Relaxed structures from a DFT study of an N vacancy near the interface of Si3N4 on the polar faces of GaN

They can include metastable forms and reference structures, such as a clean host or a free molecule. Learned potentials proposed many of the starting structures, and made any amorphous part.

A periodic cell (Ga75H21N145Si50, charge -1), relaxed in r2SCAN:
291
Lattice="11.4786 0 0 -0.4415 11.4701 0 -0.2932 -0.2245 23.9293" pbc="T T T"
H 7.212 10.327 0.026
N 10.157 1.235 0.445
N 0.022 6.625 0.554
N 9.177 4.405 0.694
N 1.683 0.437 0.84
N 6.99 1.971 0.8
N 0.753 3.57 0.843
N 6.125 4.987 0.764
N 2.164 8.862 0.828
N 10.535 9.637 0.775
N 4.308 11.105 0.811
N 3.831 2.722 0.851
N 3.05 5.782 0.862
N 8.297 7.359 0.923
N 5.258 8.085 0.888
N 7.412 10.412 1.012
Ga 8.735 2.503 1.251
Ga 10.127 7.843 1.343
Ga 9.228 10.976 1.307
Ga 0.397 1.682 1.357
Ga 5.687 3.179 1.406
Ga 10.942 4.877 1.424
Ga 4.746 6.267 1.407
Ga 1.776 7.034 1.36
Ga 0.836 10.186 1.379
Ga 6.53 0.284 1.462
Ga 3.367 0.909 1.46
Ga 2.574 4.093 1.465
Ga 7.838 5.565 1.456
Ga 6.993 8.621 1.549
Ga 3.912 9.344 1.492
N 0.35 1.745 3.333
N 8.791 2.509 3.268
N 10.96 4.836 3.341
N 1.685 7.094 3.344
N 10.099 7.851 3.304
N 9.216 10.942 3.288
N 6.531 0.204 3.408
N 3.467 0.954 3.407
N 5.649 3.265 3.366
N 2.563 4.008 3.404
N 7.869 5.554 3.375
N 4.809 6.321 3.377
N 3.904 9.368 3.409
N 0.809 10.127 3.352
N 6.997 8.617 3.454
Ga 1.674 0.455 3.984
Ga 10.086 1.24 3.987
Ga 7.009 2.004 3.962
Ga 3.896 2.742 4.024
Ga 0.797 3.513 3.995
Ga 9.204 4.271 3.981
Ga 6.097 5.035 4.015
Ga 3.018 5.812 3.977
Ga -0.059 6.607 4.011
Ga 8.345 7.339 4.01
Ga 2.115 8.866 4.014
Ga 10.524 9.651 3.967
Ga 7.454 10.431 4.002
Ga 5.225 8.087 4.051
Ga 4.339 11.163 4.052
N 10.086 1.227 5.947
N 7.003 1.993 5.928
N 0.803 3.515 5.946
N 9.208 4.278 5.929
N 3.015 5.809 5.936
N 8.337 7.346 5.946
N 10.52 9.651 5.923
N 7.451 10.417 5.949
N 1.68 0.463 5.95
N 3.897 2.75 5.97
N 6.111 5.036 5.953
N -0.075 6.586 5.954
N 5.223 8.098 5.981
N 2.123 8.879 5.958
N 4.339 11.165 5.99
Ga 6.558 0.212 6.593
Ga 3.441 0.971 6.611
Ga 0.372 1.737 6.618
Ga 8.759 2.496 6.586
Ga 5.668 3.249 6.591
Ga 2.57 4.028 6.596
Ga 10.973 4.792 6.587
Ga 7.878 5.557 6.563
Ga 4.778 6.301 6.59
Ga 1.705 7.088 6.584
Ga 10.094 7.882 6.595
Ga 7.002 8.628 6.57
Ga 3.89 9.375 6.6
Ga 0.799 10.155 6.609
Ga 9.21 10.915 6.607
N 6.55 0.198 8.548
N 8.757 2.5 8.533
N 5.663 3.24 8.537
N 2.571 4.022 8.549
N 10.984 4.791 8.533
N 7.874 5.568 8.497
N 4.782 6.286 8.528
N 1.707 7.087 8.518
N 10.096 7.908 8.537
N 6.998 8.63 8.506
N 3.89 9.362 8.53
N 3.442 0.974 8.556
N 0.38 1.737 8.582
N 0.805 10.153 8.567
N 9.209 10.913 8.562
Ga 9.199 4.304 9.131
Ga -0.068 6.605 9.128
Ga 8.327 7.357 9.129
Ga 5.234 8.082 9.119
Ga 10.084 1.229 9.195
Ga 6.991 1.983 9.184
Ga 3.891 2.754 9.214
Ga 0.828 3.52 9.241
Ga 6.122 5.021 9.158
Ga 3.007 5.805 9.192
Ga 2.126 8.864 9.197
Ga 7.44 10.397 9.189
Ga 4.316 11.15 9.159
Ga 1.7 0.448 9.262
Ga 10.539 9.679 9.281
N -0.087 6.637 11.037
N 8.332 7.372 11.042
N 5.251 8.04 11.036
N 10.066 1.24 11.133
N 6.997 1.966 11.145
N 9.193 4.338 11.052
N 6.134 4.986 11.105
N 2.999 5.809 11.13
N 2.138 8.84 11.129
N 4.283 11.111 11.084
N 1.708 0.438 11.217
N 3.892 2.762 11.163
N 0.826 3.537 11.235
N 7.427 10.39 11.155
N 10.543 9.736 11.298
Ga 6.476 0.16 11.705
Ga 8.778 2.56 11.7
Ga 10.955 4.874 11.656
Ga 7.863 5.617 11.727
Ga 4.79 6.263 11.702
Ga 10.076 7.9 11.746
Ga 6.981 8.581 11.716
Ga 3.93 9.292 11.694
Ga 0.361 1.712 11.845
Ga 5.664 3.215 11.765
Ga 1.654 7.066 11.781
Ga 3.474 0.959 11.854
Ga 2.607 4.064 11.925
Ga 9.13 10.993 11.866
Ga 0.928 10.116 11.991
H 3.678 1.092 13.416
H 0.256 1.526 13.386
N 6.154 0.043 13.542
N 8.984 2.927 13.55
N 10.788 5.198 13.588
N 8.069 5.738 13.647
N 5.009 6.118 13.596
N 9.951 7.809 13.645
N 6.959 8.267 13.607
N 4.082 8.732 13.6
N 1.36 7.138 13.672
N 2.978 4.282 13.797
N 9.066 -0.033 13.934
N 5.613 3.138 13.857
N 1.563 9.835 13.858
H -0.006 4.545 13.999
H 4.252 9.65 14.036
H 6.584 3.411 14.056
Si 9.163 4.55 14.091
Si 8.358 7.392 14.171
Si 5.429 7.65 14.197
Si -0.23 6.85 14.258
Si 4.584 4.659 14.354
Si 2.407 8.338 14.434
H 0.519 2.663 14.466
H 9.361 10.925 14.474
Si 5.689 1.363 14.589
Si 6.994 11.16 14.622
Si 8.902 1.69 14.716
N 0.598 3.414 15.158
N 7.326 1.367 15.301
Si 2.21 3.943 15.276
Si 0.959 10.49 15.259
N 1.575 0.712 15.537
N 10.715 10.575 15.677
N 9.239 4.283 15.757
N 4.715 0.528 15.874
N 10.179 1.801 15.902
N 3.352 2.74 15.858
N 5.499 7.727 15.912
N 8.38 7.799 15.888
N 6.603 10.177 15.936
N -0.396 6.797 16.021
N 4.754 4.79 16.084
Si 10.669 3.438 16.181
Si -0.047 0.728 16.282
Si 3.056 1.164 16.269
H 9.068 5.065 16.376
N 2.016 5.329 16.404
Si 6.923 8.553 16.455
Si 9.758 7.563 16.905
Si 4.094 7.993 16.926
N 1.311 9.832 16.89
Si 5.292 10.916 16.905
Si 4.551 3.306 16.979
H 6.457 2.066 17.116
Si 3.527 5.374 17.227
Si 0.536 5.789 17.162
Si -0.329 10.107 17.292
N 4.204 9.708 17.49
N -0.36 4.216 17.614
N 5.71 2.353 17.754
H 6.816 6.006 17.837
Si 2.529 9.132 17.833
N 2.643 1.312 17.935
N -0.095 0.242 18.009
N 10.263 8.889 17.963
N 9.396 6.4 18.099
N 4.212 6.62 18.118
N 6.88 0.132 18.197
N 3.507 3.967 18.2
N 7.044 8.756 18.164
H 2.113 0.556 18.343
H 8.78 2.115 18.61
N 0.616 6.767 18.62
Si 7.922 5.963 18.804
Si 2.687 2.7 18.938
Si 7.366 10.342 18.89
Si 10.084 3.877 19.041
N 9.685 2.187 19.069
Si 5.924 1.251 19.181
Si 10.384 0.658 19.396
N 8.364 4.399 19.357
Si 10.569 6.503 19.374
N 2.07 8.883 19.531
N 8.975 10.663 19.516
Si 6.476 8.114 19.719
Si 10.102 9.287 19.674
Si 4.283 6.26 19.824
N 4.979 -0.089 19.995
N 1.307 3.013 19.966
Si 1.597 7.268 20.011
N 3.811 2.281 20.146
N 10.937 4.967 20.079
N 5.437 4.877 20.202
N 7.486 6.851 20.248
N 2.562 5.85 20.299
N 9.898 7.75 20.331
N 4.877 7.922 20.31
N 6.639 9.739 20.336
N 6.402 2.449 20.403
Si 7.115 4.017 20.449
N 2.135 0.31 20.559
Si 1.132 4.643 20.614
N -0.083 9.887 20.713
Si 1.671 10.07 20.735
Si 3.776 0.725 20.827
Si 4.897 3.347 20.777
Si 4.775 9.722 20.847
N 10.981 0.951 21.132
Si 1.126 1.602 21.065
H -0.463 10.72 21.18
Si 8.684 7.357 21.471
N 0.691 7.36 21.614
H 0.146 8.225 21.568
N 3.133 9.886 21.779
Si 7.266 10.081 21.926
N 8.367 0.275 22.156
N 7.359 4.291 22.189
N 0.766 4.822 22.328
N 8.206 8.729 22.334
N 4.506 3.639 22.431
N 9.536 6.013 22.374
N 5.543 10.147 22.439
H 7.565 0.81 22.51
N 4.088 0.948 22.501
Si 9.8 1.258 22.492
N 10.112 3.031 22.529
N 1.669 2.302 22.552
H 5.496 6.128 22.571
Si -0.177 6.224 22.663
Si 8.961 4.389 22.845
Si 5.781 4.727 22.94
Si 0.373 3.35 23.05
Si 4.065 10.839 22.996
Si 3.422 2.41 23.059
H 1.937 8.637 23.736
H 10.169 9.394 23.683
H 7.952 7.294 23.841
H 5 7.919 23.798

A periodic cell (Ga75H21N145Si50, net moment 1 μB), relaxed in r2SCAN:
291
Lattice="11.4786 0 0 -0.4415 11.4701 0 -0.2932 -0.2245 23.9293" pbc="T T T"
H 7.227 10.32 0.028
N 10.157 1.235 0.445
N 0.022 6.629 0.553
N 9.175 4.407 0.691
N 1.685 0.438 0.838
N 6.99 1.972 0.798
N 3.833 2.725 0.848
N 0.753 3.572 0.845
N 6.124 4.988 0.763
N 2.165 8.863 0.833
N 10.537 9.639 0.781
N 4.306 11.107 0.808
N 3.05 5.783 0.861
N 8.298 7.361 0.927
N 5.259 8.087 0.893
N 7.414 10.412 1.015
Ga 8.734 2.503 1.255
Ga 9.23 10.976 1.315
Ga 0.399 1.682 1.361
Ga 5.689 3.179 1.41
Ga 10.94 4.878 1.427
Ga 4.745 6.269 1.413
Ga 1.778 7.036 1.365
Ga 10.128 7.846 1.35
Ga 0.839 10.188 1.385
Ga 6.531 0.284 1.463
Ga 3.367 0.912 1.464
Ga 2.576 4.095 1.468
Ga 7.838 5.567 1.46
Ga 3.913 9.345 1.496
Ga 6.994 8.621 1.557
N 0.353 1.745 3.336
N 8.794 2.508 3.271
N 10.963 4.836 3.343
N 1.689 7.094 3.349
N 10.103 7.851 3.309
N 9.219 10.942 3.294
N 6.534 0.203 3.409
N 3.47 0.954 3.409
N 5.653 3.265 3.369
N 2.566 4.008 3.408
N 7.872 5.553 3.379
N 4.812 6.321 3.381
N 3.907 9.369 3.413
N 0.812 10.128 3.358
N 7 8.617 3.461
Ga 1.678 0.455 3.988
Ga 10.089 1.24 3.991
Ga 7.012 2.003 3.964
Ga 3.899 2.741 4.028
Ga 0.799 3.513 3.998
Ga 9.207 4.271 3.984
Ga 6.1 5.035 4.019
Ga 3.021 5.812 3.981
Ga -0.055 6.606 4.015
Ga 8.349 7.339 4.014
Ga 2.119 8.866 4.019
Ga 10.528 9.651 3.973
Ga 7.457 10.431 4.006
Ga 5.228 8.087 4.055
Ga 4.342 11.163 4.055
N 7.009 1.992 5.932
N 9.214 4.277 5.933
N 3.02 5.807 5.943
N 10.527 9.649 5.931
N 1.686 0.461 5.957
N 10.092 1.226 5.953
N 3.902 2.748 5.975
N 0.808 3.513 5.951
N 6.116 5.035 5.958
N -0.068 6.585 5.96
N 8.343 7.345 5.953
N 5.228 8.097 5.987
N 2.129 8.878 5.965
N 7.456 10.417 5.955
N 4.344 11.164 5.996
Ga 6.562 0.211 6.595
Ga 3.446 0.97 6.614
Ga 0.378 1.735 6.621
Ga 8.764 2.495 6.587
Ga 5.674 3.247 6.591
Ga 2.575 4.026 6.597
Ga 10.979 4.791 6.59
Ga 7.884 5.555 6.564
Ga 4.784 6.3 6.592
Ga 1.71 7.087 6.588
Ga 10.102 7.88 6.598
Ga 7.007 8.627 6.572
Ga 3.895 9.374 6.604
Ga 0.806 10.154 6.613
Ga 9.217 10.914 6.609
N 8.764 2.498 8.539
N 5.67 3.237 8.541
N 10.993 4.79 8.541
N 7.883 5.565 8.501
N 4.79 6.285 8.536
N 1.715 7.086 8.527
N 10.108 7.905 8.546
N 7.005 8.628 8.512
N 3.896 9.359 8.54
N 6.555 0.197 8.554
N 3.448 0.971 8.565
N 0.39 1.732 8.591
N 2.578 4.019 8.554
N 0.815 10.15 8.58
N 9.218 10.91 8.569
Ga 9.208 4.301 9.132
Ga -0.057 6.601 9.134
Ga 8.337 7.353 9.124
Ga 5.242 8.079 9.12
Ga 10.091 1.227 9.196
Ga 6.999 1.98 9.185
Ga 3.9 2.752 9.212
Ga 0.835 3.516 9.241
Ga 6.131 5.018 9.155
Ga 3.016 5.801 9.189
Ga 2.133 8.86 9.201
Ga 7.447 10.396 9.185
Ga 4.324 11.148 9.16
Ga 1.709 0.445 9.269
Ga 10.548 9.678 9.28
N 8.347 7.37 11.041
N 5.26 8.038 11.046
N 10.074 1.238 11.137
N 9.203 4.336 11.056
N 6.146 4.983 11.106
N 3.009 5.802 11.133
N -0.068 6.633 11.053
N 2.148 8.831 11.15
N 4.289 11.105 11.092
N 1.722 0.43 11.24
N 7.004 1.963 11.153
N 3.901 2.758 11.165
N 0.833 3.528 11.24
N 7.435 10.39 11.155
N 10.558 9.736 11.311
Ga 6.484 0.157 11.706
Ga 8.785 2.558 11.701
Ga 10.965 4.867 11.658
Ga 7.875 5.616 11.724
Ga 4.801 6.254 11.693
Ga 10.089 7.896 11.743
Ga 6.999 8.581 11.702
Ga 3.943 9.288 11.688
Ga 0.364 1.707 11.85
Ga 5.673 3.216 11.765
Ga 1.672 7.051 11.787
Ga 3.49 0.961 11.857
Ga 2.613 4.054 11.918
Ga 9.137 10.993 11.862
Ga 0.939 10.11 11.986
H 3.718 1.103 13.426
H 0.25 1.507 13.391
N 6.135 0.021 13.543
N 8.985 2.928 13.554
N 10.801 5.199 13.595
N 8.084 5.747 13.645
N 5.011 6.11 13.592
N 9.978 7.812 13.645
N 6.98 8.27 13.596
N 4.094 8.716 13.632
N 1.395 7.126 13.709
N 2.97 4.279 13.792
N 9.054 -0.032 13.938
N 5.603 3.137 13.866
N 1.599 9.818 13.906
H 0 4.536 14.004
H 4.286 9.648 14.033
H 6.574 3.404 14.073
Si 9.167 4.552 14.091
Si 8.382 7.398 14.164
Si 5.472 7.628 14.178
Si -0.22 6.843 14.268
Si 4.573 4.654 14.352
Si 2.438 8.33 14.399
H 0.493 2.639 14.459
H 9.347 10.924 14.474
Si 5.661 1.352 14.58
Si 6.982 11.161 14.617
Si 8.885 1.69 14.717
N 0.583 3.387 15.153
N 7.304 1.364 15.292
Si 2.192 3.926 15.259
Si 0.95 10.509 15.264
N 1.566 0.718 15.544
N 10.718 10.573 15.682
N 9.232 4.285 15.757
N 4.694 0.504 15.883
N 10.157 1.794 15.913
N 3.354 2.743 15.851
N 5.548 7.706 15.895
N 8.399 7.815 15.88
N 6.587 10.171 15.93
N -0.398 6.8 16.025
N 4.726 4.816 16.087
Si 10.655 3.429 16.18
Si -0.062 0.732 16.289
Si 3.049 1.172 16.275
H 9.063 5.065 16.378
N 1.974 5.316 16.374
Si 6.949 8.559 16.452
Si 4.12 7.977 16.817
Si 9.762 7.566 16.907
N 1.316 9.822 16.888
Si 5.285 10.905 16.898
Si 4.538 3.329 16.978
H 6.436 2.073 17.101
Si 3.466 5.38 17.203
Si 0.511 5.774 17.162
Si -0.335 10.11 17.298
N 4.184 9.649 17.459
N -0.372 4.21 17.612
N 5.69 2.36 17.74
H 6.805 6.022 17.84
N 2.618 1.323 17.933
Si 2.536 9.211 17.861
N -0.093 0.241 18.013
N 10.265 8.89 17.964
N 9.39 6.404 18.096
N 4.05 6.696 18.078
N 6.84 0.12 18.188
N 3.483 3.987 18.192
N 7.042 8.762 18.16
H 2.026 0.6 18.319
H 8.775 2.115 18.608
N 0.61 6.768 18.612
Si 7.915 5.968 18.805
Si 2.675 2.711 18.937
Si 7.353 10.349 18.888
Si 10.074 3.878 19.042
N 9.68 2.186 19.069
Si 5.89 1.265 19.172
N 8.358 4.402 19.347
Si 10.378 0.661 19.406
Si 10.562 6.506 19.375
N 2.079 8.885 19.512
N 8.966 10.668 19.506
Si 6.477 8.117 19.719
Si 10.092 9.289 19.674
Si 4.257 6.274 19.808
N 4.955 -0.096 19.974
N 1.306 3.017 19.971
Si 1.585 7.264 20.005
N 3.825 2.279 20.115
N 10.932 4.969 20.074
N 5.418 4.893 20.16
N 7.483 6.854 20.248
N 2.555 5.856 20.296
N 9.891 7.754 20.329
N 4.867 7.923 20.278
N 6.63 9.743 20.333
N 6.393 2.458 20.389
Si 7.114 4.018 20.444
N 2.128 0.316 20.555
Si 1.123 4.644 20.62
N -0.081 9.889 20.695
Si 1.67 10.077 20.734
Si 3.768 0.731 20.82
Si 4.888 3.365 20.761
Si 4.769 9.727 20.844
N 10.976 0.947 21.133
Si 1.119 1.604 21.071
H -0.458 10.719 21.17
Si 8.68 7.36 21.476
N 0.685 7.364 21.602
H 0.137 8.225 21.558
N 3.125 9.883 21.771
Si 7.259 10.087 21.926
N 8.359 0.28 22.154
N 7.353 4.296 22.18
N 0.761 4.825 22.328
N 8.201 8.737 22.327
N 4.5 3.647 22.415
N 9.533 6.016 22.371
N 5.532 10.149 22.43
H 7.559 0.814 22.516
N 4.086 0.952 22.49
Si 9.794 1.259 22.503
N 10.11 3.033 22.526
N 1.667 2.306 22.551
H 5.491 6.126 22.561
Si -0.18 6.228 22.667
Si 8.957 4.391 22.845
Si 5.777 4.728 22.943
Si 4.058 10.843 22.995
Si 3.422 2.414 23.058
Si 0.37 3.353 23.054
H 1.937 8.638 23.741
H 10.172 9.398 23.689
H 7.952 7.293 23.846
H 5.002 7.919 23.803

A periodic cell (Ga75H21N145Si50, charge +1), relaxed in r2SCAN:
291
Lattice="11.4786 0 0 -0.4415 11.4701 0 -0.2932 -0.2245 23.9293" pbc="T T T"
N 10.135 1.219 0.437
N 9.173 4.393 0.72
N -0.02 6.595 0.661
N 1.663 0.421 0.818
N 6.968 1.968 0.78
N 6.131 4.999 0.798
N 3.032 5.776 0.844
N 10.517 9.62 0.783
N 4.277 11.107 0.79
N 3.793 2.706 0.876
N 0.732 3.549 0.869
N 8.287 7.355 0.926
N 5.239 8.084 0.875
N 2.142 8.848 0.85
N 7.404 10.404 0.992
Ga 8.711 2.49 1.265
Ga 9.218 10.965 1.323
Ga 0.38 1.659 1.373
Ga 5.671 3.173 1.413
Ga 4.727 6.264 1.423
Ga 1.767 7.022 1.409
Ga 10.101 7.845 1.4
Ga 0.816 10.178 1.395
Ga 6.527 0.28 1.453
Ga 3.329 0.9 1.487
Ga 2.553 4.095 1.491
Ga 10.921 4.843 1.488
Ga 7.842 5.565 1.491
Ga 6.978 8.617 1.54
Ga 3.894 9.339 1.49
N 0.344 1.736 3.337
N 8.783 2.503 3.268
N 10.091 7.85 3.334
N 9.211 10.939 3.289
N 6.524 0.2 3.391
N 3.457 0.948 3.413
N 5.642 3.261 3.363
N 2.555 4.008 3.416
N 10.954 4.823 3.383
N 7.869 5.552 3.396
N 4.798 6.32 3.379
N 1.682 7.088 3.367
N 6.99 8.615 3.442
N 3.899 9.368 3.399
N 0.801 10.125 3.357
Ga 1.666 0.448 4
Ga 10.078 1.236 3.994
Ga 7.001 1.999 3.963
Ga 3.891 2.739 4.029
Ga 0.794 3.502 4.016
Ga 9.195 4.262 4.005
Ga 6.09 5.032 4.017
Ga 3.014 5.808 4.001
Ga -0.065 6.602 4.034
Ga 8.335 7.341 4.026
Ga 5.22 8.088 4.049
Ga 2.112 8.867 4.02
Ga 10.519 9.653 3.983
Ga 7.447 10.429 3.998
Ga 4.337 11.16 4.051
N 10.089 1.229 5.947
N 7.007 1.996 5.921
N 9.212 4.277 5.941
N 6.113 5.036 5.949
N 3.017 5.808 5.946
N 10.523 9.654 5.928
N 7.453 10.423 5.939
N 1.684 0.463 5.954
N 3.901 2.752 5.968
N 0.808 3.513 5.957
N -0.07 6.587 5.966
N 8.34 7.35 5.953
N 5.225 8.102 5.976
N 2.127 8.882 5.957
N 4.344 11.169 5.984
Ga 6.563 0.217 6.586
Ga 3.446 0.975 6.606
Ga 0.376 1.736 6.62
Ga 8.762 2.495 6.586
Ga 5.673 3.25 6.585
Ga 2.576 4.026 6.602
Ga 10.98 4.792 6.594
Ga 7.881 5.558 6.558
Ga 4.782 6.302 6.582
Ga 1.709 7.092 6.586
Ga 10.1 7.885 6.597
Ga 7.006 8.636 6.559
Ga 3.892 9.382 6.595
Ga 0.804 10.157 6.607
Ga 9.213 10.917 6.602
N 6.564 0.214 8.538
N 3.454 0.985 8.548
N 8.771 2.506 8.53
N 5.677 3.247 8.53
N 11.003 4.799 8.539
N 7.888 5.573 8.487
N 4.791 6.288 8.516
N 1.72 7.097 8.517
N 10.117 7.914 8.537
N 7.015 8.643 8.49
N 3.898 9.376 8.527
N 0.395 1.739 8.577
N 2.583 4.024 8.552
N 0.816 10.161 8.559
N 9.221 10.918 8.554
Ga 9.215 4.31 9.117
Ga 6.137 5.028 9.135
Ga -0.049 6.612 9.128
Ga 8.343 7.362 9.099
Ga 5.25 8.087 9.072
Ga 4.333 11.171 9.14
Ga 1.717 0.452 9.248
Ga 10.101 1.233 9.178
Ga 7.007 1.997 9.178
Ga 3.91 2.76 9.206
Ga 0.841 3.517 9.234
Ga 3.015 5.81 9.176
Ga 2.129 8.874 9.182
Ga 7.451 10.413 9.171
Ga 10.554 9.69 9.267
N 9.222 4.35 11.038
N -0.053 6.65 11.045
N 8.358 7.378 11.009
N 5.276 8.049 10.982
N 10.095 1.244 11.111
N 7.023 1.997 11.147
N 6.158 5.006 11.084
N 3.008 5.817 11.119
N 2.144 8.858 11.126
N 7.44 10.415 11.139
N 4.309 11.142 11.067
N 1.735 0.441 11.2
N 3.924 2.773 11.159
N 0.845 3.528 11.235
N 10.569 9.751 11.29
Ga 10.986 4.878 11.632
Ga 4.806 6.278 11.637
Ga 7.011 8.596 11.646
Ga 3.958 9.315 11.579
Ga 6.495 0.193 11.696
Ga 8.818 2.568 11.673
Ga 5.689 3.25 11.748
Ga 7.892 5.625 11.694
Ga 10.091 7.916 11.71
Ga 0.381 1.7 11.828
Ga 1.684 7.08 11.781
Ga 9.152 11.003 11.839
Ga 3.49 0.974 11.855
Ga 2.626 4.062 11.89
Ga 0.941 10.144 11.979
H 3.604 1.107 13.414
H 0.311 1.41 13.369
N 6.188 0.159 13.545
N 9.13 2.918 13.513
N 4.977 6.166 13.538
N 6.992 8.264 13.527
N 4.133 8.8 13.471
N 10.852 5.224 13.571
N 8.106 5.72 13.619
N 9.961 7.829 13.607
N 1.423 7.209 13.714
N 2.983 4.246 13.779
N 9.124 -0.018 13.892
N 5.647 3.258 13.916
H 4.346 9.73 13.869
N 1.605 9.9 13.902
H 0.051 4.558 13.967
H 6.607 3.595 14.074
Si 9.228 4.548 14.051
Si 8.367 7.385 14.122
Si 5.46 7.694 14.083
Si -0.216 6.888 14.218
Si 4.548 4.742 14.333
Si 2.504 8.467 14.309
H 0.475 2.535 14.388
H 9.399 10.917 14.426
Si 5.817 1.509 14.606
Si 7.051 11.234 14.585
Si 9.008 1.688 14.681
N 0.591 3.276 15.086
Si 2.167 3.878 15.214
N 7.436 1.442 15.286
Si 1.042 10.397 15.391
N 9.262 4.219 15.71
N 10.795 10.563 15.698
N 1.736 0.587 15.79
N 8.299 7.774 15.842
N 5.417 7.858 15.784
N 4.841 0.773 15.893
N 10.23 1.712 15.937
N 10.955 6.77 15.943
N 6.695 10.254 15.894
N 3.367 2.917 16.028
Si 10.678 3.348 16.136
N 4.634 5.076 16.097
N 1.822 5.223 16.257
Si 0.033 0.681 16.363
Si 3.191 1.278 16.382
H 9.068 4.969 16.359
Si 3.909 8.533 16.375
Si 6.86 8.598 16.379
Si 5.329 11.004 16.8
Si 9.65 7.526 16.864
Si 0.366 5.692 17.009
Si 3.259 5.734 16.974
N 1.175 9.403 16.986
H 6.398 2.333 17.104
Si 4.545 3.634 17.069
N 4.179 9.91 17.252
Si -0.405 10.015 17.302
N 3.091 7.352 17.369
N 11.084 4.155 17.572
N 5.71 2.609 17.816
H 6.82 5.922 17.871
N 2.685 1.589 18.007
Si 1.71 8.129 18.021
N 10.103 8.855 17.963
N -0.107 0.143 18.069
N 9.391 6.359 18.085
N 6.971 8.72 18.098
N 6.875 0.163 18.171
H 8.887 2.096 18.437
N 3.55 4.491 18.367
N 0.622 6.785 18.361
H 2.185 0.837 18.471
Si 7.941 5.914 18.834
Si 7.258 10.272 18.848
Si 2.68 2.968 19.008
Si 10.098 3.862 19.03
Si 6.005 1.345 19.106
N 9.701 2.157 19.051
Si 10.641 6.559 19.284
Si 10.326 0.607 19.411
N 8.393 4.354 19.387
Si 6.274 7.912 19.541
N 8.857 10.611 19.555
N 4.759 7.24 19.653
N 1.969 8.633 19.692
Si 10.03 9.261 19.685
Si 4.251 5.669 19.784
N 4.926 0.137 19.892
N 1.241 3.072 19.978
N 10.966 5.037 20.001
N 3.742 2.473 20.229
N 7.489 6.866 20.214
N 5.54 4.641 20.288
N 6.388 9.589 20.271
N 9.994 7.71 20.36
N 2.091 0.34 20.486
N 6.506 2.307 20.472
Si 7.181 3.921 20.494
N 2.531 5.733 20.505
Si 1.635 10.09 20.62
Si 1.024 4.649 20.697
Si 1.947 7.297 20.747
N -0.105 9.903 20.661
Si 3.684 0.863 20.76
Si 4.815 10.191 20.809
Si 1.067 1.624 21.046
Si 5.033 3.166 20.959
N 10.944 0.937 21.125
H -0.468 10.748 21.12
Si 8.68 7.338 21.423
N 3.2 9.917 21.627
H 0.213 8.276 21.759
Si 7.249 10.071 21.851
N 0.743 7.419 21.966
N 8.36 0.245 22.125
N 7.378 4.24 22.223
N 8.193 8.743 22.235
N 3.993 0.97 22.448
N 0.664 4.829 22.388
N 9.51 6.017 22.404
N 5.557 10.377 22.39
H 7.556 0.764 22.497
Si 9.776 1.233 22.506
N 1.627 2.318 22.536
N 10.093 3.011 22.528
N 4.579 3.572 22.546
H 5.512 6.094 22.547
Si -0.252 6.212 22.829
Si 8.961 4.369 22.887
Si 5.816 4.715 22.989
Si 4.046 10.909 23.001
Si 3.37 2.421 23.097
Si 0.324 3.331 23.09
H 10.151 9.376 23.692
H 7.965 7.242 23.841
H 4.978 7.887 23.785
H 1.878 8.597 23.76
H 6.981 10.124 23.924
